Relaxed surfaces of MnSbPt6 (Fm-3m)

Miller indices refer to the conventional cell with roughly a = 8.0 Å. A slab's termination, or an adsorbate's site, needn't be the most stable one. Unless it was free, the lattice is the bulk crystal's, which may come from another functional.

A (111) slab (6 Mn, 36 Pt and 6 Sb atoms), relaxed in r2SCAN with the first 16 atoms held:
48
Lattice="5.6364 0 0 0 9.7471 0 0 0 25.7761" pbc="T T F"
Pt 1.409 2.421 11.738
Pt 4.227 2.421 11.738
Pt 0 4.858 11.738
Sb 2.818 4.858 11.738
Pt 1.409 7.295 11.738
Pt 4.227 7.295 11.738
Sb 0 9.732 11.738
Pt 2.818 9.732 11.738
Pt 1.409 0.792 14.038
Pt 4.227 0.792 14.038
Mn 0 3.228 14.038
Pt 2.818 3.228 14.038
Pt 1.409 5.665 14.038
Pt 4.227 5.665 14.038
Pt 0 8.102 14.038
Mn 2.818 8.102 14.038
Sb 0 3.234 6.999
Sb 2.818 8.108 6.999
Pt 1.431 0.811 7.208
Pt 4.205 0.811 7.208
Pt 2.818 3.209 7.214
Pt 1.387 5.685 7.208
Pt 4.249 5.685 7.208
Pt 0 8.083 7.214
Pt 0 1.626 9.447
Mn 2.818 1.615 9.441
Mn 0 6.488 9.441
Pt 2.818 6.5 9.447
Pt 1.4 4.049 9.452
Pt 4.236 4.049 9.452
Pt 1.418 8.922 9.452
Pt 4.219 8.922 9.452
Pt 0 1.605 16.291
Pt 1.409 4.038 16.29
Pt 4.227 4.038 16.29
Pt 2.818 6.478 16.291
Pt 1.409 8.912 16.29
Pt 4.227 8.912 16.29
Sb 2.818 1.598 16.569
Sb 0 6.472 16.569
Mn 2.818 4.837 18.646
Mn 0 9.71 18.646
Pt 1.395 2.411 18.682
Pt 4.241 2.411 18.682
Pt 0 4.828 18.684
Pt 1.423 7.285 18.682
Pt 4.213 7.285 18.682
Pt 2.818 9.702 18.684

A (311) slab (10 Mn, 60 Pt and 10 Sb atoms), relaxed in r2SCAN with the first 32 atoms held:
80
Lattice="9.7471 0 0 -3.2285 10.7867 0 0 0 25.0928" pbc="T T F"
Pt 0.807 0.249 10.744
Pt 5.681 0.249 10.744
Mn 0 2.945 10.744
Pt 4.874 2.945 10.744
Pt -0.807 5.642 10.744
Pt 4.066 5.642 10.744
Mn -1.614 8.339 10.744
Pt 3.259 8.339 10.744
Sb 3.244 0.985 11.946
Pt 8.117 0.985 11.946
Pt 2.437 3.682 11.946
Pt 7.31 3.682 11.946
Sb 1.63 6.378 11.946
Pt 6.503 6.378 11.946
Pt 0.823 9.075 11.946
Pt 5.696 9.075 11.946
Pt 0.807 1.721 13.147
Pt 5.681 1.721 13.147
Pt 0 4.418 13.147
Mn 4.874 4.418 13.147
Pt -0.807 7.114 13.147
Pt 4.066 7.114 13.147
Pt -1.614 9.811 13.147
Mn 3.259 9.811 13.147
Pt 3.244 2.457 14.349
Sb 8.117 2.457 14.349
Pt 2.437 5.154 14.349
Pt 7.31 5.154 14.349
Pt 1.63 7.851 14.349
Sb 6.503 7.851 14.349
Pt 0.823 10.547 14.349
Pt 5.696 10.547 14.349
Sb 1.502 3.394 7.09
Sb -0.112 8.788 7.09
Pt 2.32 0.695 7.282
Pt 0.706 6.088 7.282
Pt 7.12 0.666 7.357
Pt 6.305 3.371 7.357
Pt 5.505 6.059 7.357
Pt 4.691 8.765 7.357
Pt 3.818 4.092 8.104
Pt 2.204 9.485 8.104
Mn 4.776 1.439 8.275
Pt -0.069 1.496 8.341
Pt -0.858 4.119 8.341
Mn 3.162 6.832 8.275
Pt -1.683 6.889 8.341
Pt -2.472 9.513 8.341
Pt 2.429 2.207 9.542
Pt 1.621 4.897 9.55
Sb 6.474 4.895 9.499
Pt 0.815 7.601 9.542
Pt 0.007 10.291 9.55
Sb 4.86 10.288 9.499
Pt 7.34 2.217 9.622
Pt 5.726 7.611 9.622
Mn 1.67 0.469 15.475
Pt 6.406 0.462 15.518
Pt 0.86 3.186 15.463
Pt 5.678 3.213 15.454
Mn 0.056 5.863 15.475
Pt 4.792 5.856 15.518
Pt -0.754 8.58 15.463
Pt 4.064 8.606 15.454
Pt 8.953 1.277 16.728
Pt 4.136 1.377 16.743
Pt 7.338 6.67 16.728
Pt 2.522 6.77 16.743
Pt 8.301 4.031 16.814
Pt 6.687 9.424 16.814
Pt 1.17 4.64 17.644
Pt -0.445 10.033 17.644
Pt 1.638 1.787 17.684
Mn 6.582 2.034 17.701
Pt 5.776 4.674 17.716
Pt 0.024 7.18 17.684
Mn 4.968 7.427 17.701
Pt 4.162 10.067 17.716
Sb 3.525 3.543 18.241
Sb 1.911 8.936 18.241

A (221) slab (8 Mn, 48 Pt and 8 Sb atoms, net moment 0.8 μB), relaxed in r2SCAN with the first 24 atoms held:
64
Lattice="5.6364 0 0 0 16.8736 0 0 0 25.5694" pbc="T T F"
Sb 0 1.865 11.124
Pt 2.818 1.865 11.124
Pt 0 10.302 11.124
Mn 2.818 10.302 11.124
Pt 1.409 7.957 11.789
Pt 4.227 7.957 11.789
Pt 1.409 16.394 11.789
Pt 4.227 16.394 11.789
Mn 0 5.613 12.453
Pt 2.818 5.613 12.453
Pt 0 14.049 12.453
Sb 2.818 14.049 12.453
Pt 1.409 3.268 13.117
Pt 4.227 3.268 13.117
Pt 1.409 11.705 13.117
Pt 4.227 11.705 13.117
Pt 0 0.924 13.781
Mn 2.818 0.924 13.781
Sb 0 9.36 13.781
Pt 2.818 9.36 13.781
Pt 1.409 7.016 14.445
Pt 4.227 7.016 14.445
Pt 1.409 15.453 14.445
Pt 4.227 15.453 14.445
Sb 2.818 15.664 7.2
Pt 0 15.719 7.366
Pt 1.381 13.439 7.875
Pt 4.256 13.439 7.875
Sb 0 11.068 8.295
Pt 2.818 11.175 8.548
Mn 2.818 2.746 8.601
Pt 0 2.715 8.713
Pt 1.447 0.437 8.999
Pt 4.19 0.437 8.999
Pt 1.432 8.907 9.174
Pt 4.205 8.907 9.174
Sb 2.818 6.598 9.717
Pt 0 6.57 9.838
Pt 2.818 14.956 9.816
Mn 0 14.945 9.855
Pt 1.434 4.319 10.388
Pt 4.202 4.319 10.388
Pt 1.403 12.614 10.493
Pt 4.233 12.614 10.493
Pt 0 4.674 15.067
Sb 2.818 4.677 15.223
Pt 2.818 13.014 15.211
Mn 0 13.072 15.275
Pt 1.372 2.277 15.676
Pt 4.264 2.277 15.676
Pt 1.396 10.715 15.776
Pt 4.24 10.715 15.776
Pt 2.818 0.043 16.301
Pt 0 8.452 16.431
Mn 2.818 8.449 16.483
Pt 1.439 14.64 16.963
Pt 4.198 14.64 16.963
Pt 1.401 6.161 17.101
Pt 4.235 6.161 17.101
Mn 0 3.784 17.712
Pt 2.818 3.874 17.7
Pt 1.446 1.539 18.2
Pt 4.19 1.539 18.2
Sb 0 16.241 18.433

A (211) slab (8 Mn, 48 Pt and 8 Sb atoms, net moment 0.3 μB), relaxed in r2SCAN with the first 24 atoms held:
64
Lattice="5.6364 0 0 0 13.7954 0 0 0 26.4639" pbc="T T F"
Sb 0 6.876 11.201
Pt 2.818 6.876 11.201
Mn 0 13.774 11.201
Pt 2.818 13.774 11.201
Pt 1.409 2.276 12.014
Pt 4.227 2.276 12.014
Pt 1.409 9.173 12.014
Pt 4.227 9.173 12.014
Pt 0 4.573 12.826
Mn 2.818 4.573 12.826
Pt 0 11.471 12.826
Sb 2.818 11.471 12.826
Pt 1.409 6.87 13.638
Pt 4.227 6.87 13.638
Pt 1.409 13.768 13.638
Pt 4.227 13.768 13.638
Sb 0 2.27 14.45
Pt 2.818 2.27 14.45
Mn 0 9.168 14.45
Pt 2.818 9.168 14.45
Pt 1.409 4.568 15.263
Pt 4.227 4.568 15.263
Pt 1.409 11.465 15.263
Pt 4.227 11.465 15.263
Pt 1.397 2.568 7.292
Pt 4.239 2.568 7.292
Pt 1.46 9.298 7.4
Pt 4.177 9.298 7.4
Sb 0 11.534 7.837
Mn 0 4.739 7.945
Pt 2.818 4.757 7.942
Pt 2.818 11.575 7.989
Pt 1.384 0.013 8.733
Pt 4.253 0.013 8.733
Pt 1.418 6.921 8.669
Pt 4.219 6.921 8.669
Sb 2.818 2.267 9.48
Mn 2.818 9.205 9.646
Pt 0 2.263 9.659
Pt 0 9.123 9.675
Pt 1.408 4.604 10.409
Pt 4.228 4.604 10.409
Pt 1.386 11.515 10.363
Pt 4.25 11.515 10.363
Pt 0 6.85 16.018
Pt 0 13.68 16.041
Mn 2.818 13.688 16.055
Sb 2.818 6.911 16.201
Pt 1.417 2.23 16.844
Pt 4.219 2.23 16.844
Pt 1.379 9.226 16.792
Pt 4.258 9.226 16.792
Pt 2.818 11.35 17.687
Mn 0 4.489 17.793
Pt 2.818 4.424 17.85
Pt 1.416 13.541 18.399
Pt 4.22 13.541 18.399
Pt 1.416 6.713 18.471
Pt 4.22 6.713 18.471
Pt 0 2.046 19.118
Pt 0 9.004 19.072
Mn 2.818 8.991 19.054
Sb 2.818 1.995 19.232
Sb 0 11.539 19.389

A (210) slab (6 Mn, 36 Pt and 6 Sb atoms, net moment 0.1 μB), relaxed in r2SCAN with the first 16 atoms held:
48
Lattice="7.9711 0 0 3.9855 8.895 0 0 0 24.0785" pbc="T T F"
Pt 3.986 0.884 10.703
Pt 7.971 0.884 10.703
Pt 5.978 5.332 10.703
Pt 9.964 5.332 10.703
Pt 1.993 2.662 11.594
Pt 5.978 2.662 11.594
Sb 3.986 7.109 11.594
Mn 7.971 7.109 11.594
Pt 3.986 4.439 12.485
Pt 7.971 4.439 12.485
Pt 5.978 8.887 12.485
Pt 9.964 8.887 12.485
Sb 3.986 1.769 13.375
Mn 7.971 1.769 13.375
Pt 5.978 6.216 13.375
Pt 9.964 6.216 13.375
Sb 3.986 0.237 7.33
Pt 3.986 2.856 7.261
Pt 6.143 7.201 7.414
Pt 9.799 7.201 7.414
Pt 7.971 2.681 7.542
Pt 2.053 4.438 8.031
Pt 5.918 4.438 8.031
Mn 3.986 8.871 8.042
Pt 2.125 1.546 8.79
Pt 5.846 1.546 8.79
Pt 3.986 6.224 8.794
Pt 7.971 6.084 9.016
Mn 3.986 3.556 9.805
Sb 7.971 3.55 9.918
Pt 5.977 7.976 9.917
Pt 9.965 7.976 9.917
Pt 1.923 3.587 14.187
Pt 6.048 3.587 14.187
Pt 7.971 7.963 14.201
Pt 3.986 7.986 14.269
Pt 1.983 0.931 15.183
Pt 5.988 0.931 15.183
Mn 3.986 5.404 15.19
Pt 3.986 2.743 15.913
Pt 7.971 2.681 15.961
Pt 6.069 7.155 16.028
Pt 9.873 7.155 16.028
Pt 6.003 4.485 16.614
Pt 9.939 4.485 16.614
Mn 3.986 0.092 16.691
Sb 7.971 0.003 16.762
Sb 7.971 5.988 17.5

A (310) slab (10 Mn, 60 Pt and 10 Sb atoms, net moment 0.2 μB), relaxed in r2SCAN with the first 28 atoms held:
80
Lattice="7.9522 0 0 0 12.6033 0 0 0 26.8833" pbc="T T F"
Pt 0 0 11.551
Pt 3.976 0 11.551
Sb 0 6.302 11.551
Mn 3.976 6.302 11.551
Pt 1.988 1.891 12.181
Pt 5.964 1.891 12.181
Pt 1.988 8.192 12.181
Pt 5.964 8.192 12.181
Pt 0 3.781 12.812
Pt 3.976 3.781 12.812
Mn 0 10.083 12.812
Sb 3.976 10.083 12.812
Pt 1.988 5.672 13.442
Pt 5.964 5.672 13.442
Pt 1.988 11.973 13.442
Pt 5.964 11.973 13.442
Sb 0 1.26 14.072
Mn 3.976 1.26 14.072
Pt 0 7.562 14.072
Pt 3.976 7.562 14.072
Pt 1.988 3.151 14.702
Pt 5.964 3.151 14.702
Pt 1.988 9.453 14.702
Pt 5.964 9.453 14.702
Mn 0 5.041 15.332
Sb 3.976 5.041 15.332
Pt 0 11.343 15.332
Pt 3.976 11.343 15.332
Sb 0 10.288 6.749
Pt 1.915 11.938 7.484
Pt 6.037 11.938 7.484
Pt 3.976 1.053 7.914
Sb 3.976 7.71 7.891
Pt 0 1.178 8.037
Mn 0 7.475 7.972
Pt 1.902 9.397 8.429
Pt 6.05 9.397 8.429
Pt 1.864 3.089 8.546
Pt 6.088 3.089 8.546
Pt 0 4.997 9.03
Mn 3.976 11.234 9.031
Pt 3.976 5.031 9.062
Pt 2.006 6.869 9.575
Pt 5.946 6.869 9.575
Pt 1.941 0.566 9.785
Pt 6.012 0.566 9.785
Sb 3.976 2.511 10.092
Pt 0 8.812 10.334
Pt 3.976 8.807 10.329
Mn 0 2.51 10.35
Pt 1.923 10.7 10.913
Pt 6.029 10.7 10.913
Pt 2 4.447 10.959
Pt 5.952 4.447 10.959
Pt 1.951 0.648 15.913
Pt 6.001 0.648 15.913
Pt 2.052 6.926 15.92
Pt 5.9 6.926 15.92
Pt 3.976 2.377 16.527
Sb 0 8.869 16.521
Mn 3.976 8.843 16.602
Pt 0 2.607 16.746
Pt 2.06 4.405 17.093
Pt 5.892 4.405 17.093
Pt 2.144 10.999 17.363
Pt 5.808 10.999 17.363
Pt 0 6.481 17.648
Mn 0 0.004 17.879
Pt 3.976 6.31 18.072
Pt 2.091 1.845 18.411
Pt 5.861 1.845 18.411
Pt 2.053 8.192 18.447
Pt 5.9 8.192 18.447
Pt 0 10.029 18.749
Sb 3.976 12.524 18.706
Mn 3.976 3.817 18.99
Pt 3.976 9.877 19.018
Sb 0 3.348 19.353
Pt 1.68 5.474 19.434
Pt 6.272 5.474 19.434

A (310) slab (10 Mn, 60 Pt and 10 Sb atoms, net moment 0.1 μB), relaxed in r2SCAN with the first 32 atoms held:
80
Lattice="7.9522 0 0 0 12.6033 0 0 0 27.5135" pbc="T T F"
Sb 0 3.781 11.551
Mn 3.976 3.781 11.551
Pt 0 10.083 11.551
Pt 3.976 10.083 11.551
Pt 1.988 5.672 12.181
Pt 5.964 5.672 12.181
Pt 1.988 11.973 12.181
Pt 5.964 11.973 12.181
Pt 0 1.26 12.812
Pt 3.976 1.26 12.812
Mn 0 7.562 12.812
Sb 3.976 7.562 12.812
Pt 1.988 3.151 13.442
Pt 5.964 3.151 13.442
Pt 1.988 9.453 13.442
Pt 5.964 9.453 13.442
Pt 0 5.041 14.072
Pt 3.976 5.041 14.072
Sb 0 11.343 14.072
Mn 3.976 11.343 14.072
Pt 1.988 0.63 14.702
Pt 5.964 0.63 14.702
Pt 1.988 6.932 14.702
Pt 5.964 6.932 14.702
Mn 0 2.521 15.332
Sb 3.976 2.521 15.332
Pt 0 8.822 15.332
Pt 3.976 8.822 15.332
Pt 1.988 4.411 15.962
Pt 5.964 4.411 15.962
Pt 1.988 10.713 15.962
Pt 5.964 10.713 15.962
Sb 7.033 9.036 7.542
Pt 1.732 9.265 7.634
Pt 3.889 11.124 8.024
Pt 0.053 11.466 7.991
Mn 0.008 4.991 8.05
Pt 6.014 0.534 8.587
Pt 1.954 0.623 8.593
Pt 1.93 6.862 8.613
Pt 6.082 6.887 8.57
Pt 7.942 2.47 9.029
Mn 3.987 8.658 9.051
Pt 3.999 2.495 9.201
Pt 2.028 4.323 9.587
Pt 5.941 4.334 9.602
Pt 6.05 10.457 9.614
Pt 1.923 10.627 9.811
Pt 3.989 6.146 10.208
Sb 4.002 12.577 10.212
Pt 0.015 6.299 10.383
Mn 7.943 12.587 10.353
Pt 1.968 1.925 10.985
Pt 5.993 1.916 10.984
Pt 1.982 8.176 10.985
Pt 5.98 8.157 10.984
Pt 0.005 0.077 16.487
Sb 0.01 6.291 16.588
Mn 3.952 6.321 16.598
Pt 5.912 1.845 17.131
Pt 2.031 1.872 17.103
Pt 5.889 8.205 17.101
Pt 4.004 12.134 17.077
Pt 2.158 8.431 17.373
Pt 0 3.782 17.797
Pt 3.96 3.786 17.808
Mn 0.039 10.141 17.85
Pt 6.002 5.659 18.509
Pt 1.948 5.754 18.488
Pt 6.376 12.167 18.597
Pt 1.592 12.283 18.635
Pt 7.906 7.65 18.819
Sb 3.321 10.292 18.854
Pt 4.058 7.441 19.039
Mn 3.984 1.28 19.055
Pt 5.812 9.586 19.274
Pt 1.93 2.999 19.529
Pt 5.978 3.038 19.533
Sb 7.872 1.282 20.041
Sb 3.923 4.954 20.153

A (110) slab (8 Mn, 48 Pt and 8 Sb atoms, net moment 0.3 μB), relaxed in r2SCAN with the first 32 atoms held:
64
Lattice="7.9522 0 0 0 11.2728 0 0 0 24.1437" pbc="T T F"
Pt 0 0 9.958
Pt 3.976 0 9.958
Sb 0 2.818 9.958
Mn 3.976 2.818 9.958
Pt 0 5.636 9.958
Pt 3.976 5.636 9.958
Sb 0 8.455 9.958
Mn 3.976 8.455 9.958
Pt 1.988 1.409 11.367
Pt 5.964 1.409 11.367
Pt 1.988 4.227 11.367
Pt 5.964 4.227 11.367
Pt 1.988 7.045 11.367
Pt 5.964 7.045 11.367
Pt 1.988 9.864 11.367
Pt 5.964 9.864 11.367
Mn 0 0 12.776
Sb 3.976 0 12.776
Pt 0 2.818 12.776
Pt 3.976 2.818 12.776
Mn 0 5.636 12.776
Sb 3.976 5.636 12.776
Pt 0 8.455 12.776
Pt 3.976 8.455 12.776
Pt 1.988 1.409 14.185
Pt 5.964 1.409 14.185
Pt 1.988 4.227 14.185
Pt 5.964 4.227 14.185
Pt 1.988 7.045 14.185
Pt 5.964 7.045 14.185
Pt 1.988 9.864 14.185
Pt 5.964 9.864 14.185
Sb 3.976 -0.001 7.159
Sb 3.976 5.637 7.159
Mn 0 0.001 7.254
Pt 3.976 2.818 7.313
Mn 0 5.635 7.254
Pt 3.976 8.455 7.313
Pt 0 2.818 7.366
Pt 0 8.455 7.365
Pt 2.012 7.011 8.447
Pt 5.94 7.011 8.447
Pt 2.012 9.898 8.447
Pt 5.94 9.898 8.447
Pt 2.012 1.376 8.452
Pt 5.941 1.376 8.452
Pt 2.012 4.26 8.452
Pt 5.941 4.26 8.452
Pt 0 5.65 15.502
Pt 0 11.259 15.502
Pt 3.976 5.723 15.616
Pt 3.976 11.187 15.616
Mn 3.976 2.818 15.658
Mn 3.976 8.455 15.74
Sb 0 2.818 16.055
Pt 1.922 7.052 16.843
Pt 6.03 7.052 16.843
Pt 1.922 9.857 16.843
Pt 6.03 9.857 16.843
Pt 2.081 1.382 16.872
Pt 5.871 1.382 16.872
Pt 2.081 4.254 16.872
Pt 5.871 4.254 16.872
Sb 0 8.455 17.907

A (310) slab (10 Mn, 60 Pt and 10 Sb atoms), relaxed in r2SCAN:
80
Lattice="7.9522 0 0 0 12.6033 0 0 0 26.8833" pbc="T T F"
Pt 5.856 5.751 7.482
Sb 0.828 11.547 7.525
Pt 6.168 11.871 7.612
Sb 4.041 7.762 7.791
Mn 7.83 7.55 7.942
Pt 4.027 1.129 8.021
Pt 7.892 1.417 7.96
Pt 1.919 9.413 8.447
Pt 5.995 3.186 8.481
Pt 5.937 9.422 8.504
Pt 1.949 3.038 8.592
Pt 0.063 4.984 8.927
Mn 3.943 11.261 9.024
Pt 3.875 4.978 9.152
Pt 2.001 6.885 9.478
Pt 1.865 0.364 9.558
Pt 6.025 0.618 9.805
Pt 5.931 6.923 9.824
Sb 3.992 2.516 10.234
Mn 7.94 2.525 10.345
Pt 7.93 8.895 10.312
Pt 3.908 8.777 10.371
Pt 1.934 10.674 10.948
Pt 5.983 10.732 10.927
Pt 5.98 4.409 10.999
Pt 1.892 4.483 10.983
Pt 3.93 0.014 11.517
Sb 0.036 6.353 11.47
Pt 0.013 12.566 11.527
Mn 3.917 6.285 11.576
Pt 2.008 1.892 12.122
Pt 5.936 1.889 12.209
Pt 1.924 8.179 12.202
Pt 5.942 8.218 12.217
Pt 3.936 3.774 12.806
Mn 7.919 10.099 12.821
Sb 3.991 10.151 12.828
Pt 7.934 3.739 12.862
Pt 5.956 5.682 13.41
Pt 1.969 11.976 13.442
Pt 5.946 11.976 13.449
Pt 1.978 5.667 13.482
Pt 3.958 7.607 14.03
Sb 0.014 1.197 14.064
Mn 3.943 1.249 14.071
Pt 7.912 7.576 14.087
Pt 1.966 3.13 14.675
Pt 5.9 3.169 14.69
Pt 1.96 9.46 14.682
Pt 5.983 9.456 14.769
Mn 7.893 5.064 15.316
Sb 4.013 4.996 15.421
Pt 7.907 11.333 15.374
Pt 3.989 11.386 15.365
Pt 5.911 0.674 15.944
Pt 2.004 6.939 15.893
Pt 5.869 6.865 15.909
Pt 2.006 0.616 15.965
Pt 7.885 2.572 16.521
Mn 3.964 8.823 16.547
Pt 3.954 2.452 16.58
Sb 0.016 8.832 16.659
Pt 1.956 4.426 17.068
Pt 2.048 10.73 17.087
Pt 5.84 10.984 17.334
Pt 5.978 4.463 17.414
Pt 7.851 6.37 17.741
Mn 7.919 0.087 17.867
Pt 4.039 6.364 17.965
Pt 5.925 8.31 18.3
Pt 1.961 1.928 18.387
Pt 5.895 1.935 18.444
Pt 2.019 8.161 18.412
Pt 3.916 9.931 18.932
Pt 0.051 10.22 18.871
Mn 3.855 3.798 18.95
Sb 0.064 3.587 19.101
Pt 2.191 12.082 19.279
Pt 1.881 5.596 19.41
Sb 4.804 12.405 19.367

A (100) slab (4 Mn, 24 Pt and 4 Sb atoms, net moment 0.6 μB), relaxed in r2SCAN with the first 16 atoms held:
32
Lattice="5.6364 0 0 0 5.6364 0 0 0 28.1963" pbc="T T F"
Sb 0 0 11.116
Pt 2.818 0 11.116
Pt 0 2.818 11.116
Mn 2.818 2.818 11.116
Pt 1.409 1.409 13.104
Pt 4.227 1.409 13.104
Pt 1.409 4.227 13.104
Pt 4.227 4.227 13.104
Mn 0 0 15.092
Pt 2.818 0 15.092
Pt 0 2.818 15.092
Sb 2.818 2.818 15.092
Pt 1.409 1.409 17.08
Pt 4.227 1.409 17.08
Pt 1.409 4.227 17.08
Pt 4.227 4.227 17.08
Sb 2.818 2.818 6.928
Mn 0 0 7.238
Pt 2.818 0 7.223
Pt 0 2.818 7.223
Pt 1.423 1.423 9.135
Pt 4.214 1.423 9.135
Pt 1.423 4.214 9.135
Pt 4.214 4.214 9.135
Pt 2.818 0 19.016
Pt 0 2.818 19.016
Mn 2.818 2.818 19.061
Sb 0 0 19.262
Pt 1.458 1.458 20.964
Pt 4.179 1.458 20.964
Pt 1.458 4.179 20.964
Pt 4.179 4.179 20.964

A (100) slab (4 Mn, 24 Pt and 4 Sb atoms), relaxed in r2SCAN:
32
Lattice="5.6364 0 0 0 5.6364 0 0 0 30.1844" pbc="T T F"
Sb 0 0.813 7.368
Pt 1.411 4.29 7.64
Pt 4.226 4.29 7.64
Pt 0 2.592 9.207
Pt 2.818 0.018 9.341
Mn 2.818 2.693 9.271
Pt 1.37 1.305 11.14
Pt 4.266 1.305 11.14
Pt 1.361 4.184 11.138
Pt 4.275 4.184 11.138
Sb 2.818 2.777 12.99
Pt 0 2.762 13.137
Mn 0 5.568 13.131
Pt 2.818 5.582 13.148
Pt 1.41 1.365 15.086
Pt 4.227 1.365 15.086
Pt 1.408 4.183 15.11
Pt 4.228 4.183 15.11
Pt 0 2.763 17.048
Mn 2.818 2.75 17.064
Pt 2.818 5.58 17.059
Sb 0 5.595 17.205
Pt 1.457 1.365 19.058
Pt 4.179 1.365 19.058
Pt 1.448 4.123 19.056
Pt 4.189 4.123 19.056
Pt 0 2.836 20.854
Mn 0 5.511 20.924
Pt 2.818 5.41 20.988
Pt 1.408 1.472 22.556
Pt 4.229 1.472 22.556
Sb 2.818 3.631 22.827
